Relaxed point defects in AgAu2 (Immm)

Each is one defect in a periodic cell, named by the atoms that it adds and removes. Nearby atoms may have rearranged, and its site needn't be the most stable one. Unless it was free, the lattice is the bulk crystal's, which may come from another functional.

K in place of one Ag atom (Ag15Au32K), relaxed in r2SCAN:
48
Lattice="-5.7707 8.3197 0 -5.7707 -8.3197 0 5.7707 0 8.716" pbc="T T T"
Ag -8.65 -4.157 0.002
Ag -5.765 -4.184 0.002
K -11.535 0.003 0.002
Ag -8.58 0.003 0.002
Ag -5.765 0.003 0.002
Ag -2.95 0.003 0.002
Ag -8.65 4.163 0.002
Ag -5.765 4.189 0.002
Au -7.204 -2.091 1.442
Au -4.327 -2.091 1.442
Au -7.204 2.097 1.442
Au -4.327 2.097 1.442
Au -4.293 -6.17 1.496
Au -1.467 -2.143 1.496
Au -1.467 2.149 1.496
Au -4.293 6.176 1.496
Au -5.766 0.003 2.846
Au -5.766 -4.146 2.929
Au -8.685 0.003 2.895
Au -2.847 0.003 2.896
Au -5.766 4.152 2.929
Au -2.88 -4.157 2.957
Au 0.005 0.003 3.004
Au -2.88 4.163 2.957
Ag -7.206 -2.061 4.332
Ag -4.326 -2.06 4.332
Ag -7.206 2.066 4.332
Ag -4.326 2.066 4.332
Ag -1.435 -2.061 4.388
Ag 1.444 -2.06 4.388
Ag -1.435 2.066 4.388
Ag 1.444 2.066 4.388
Au -5.766 0.003 5.715
Au -2.88 -4.157 5.763
Au 0.005 -4.146 5.791
Au -2.915 0.003 5.824
Au 2.924 0.003 5.824
Au -2.88 4.163 5.763
Au 0.005 4.152 5.791
Au 0.005 0.003 5.873
Au -1.467 -6.17 7.224
Au -4.293 -2.144 7.224
Au -4.293 2.15 7.224
Au -1.467 6.176 7.224
Au -1.433 -2.091 7.278
Au 1.444 -2.091 7.278
Au -1.433 2.097 7.278
Au 1.444 2.097 7.278
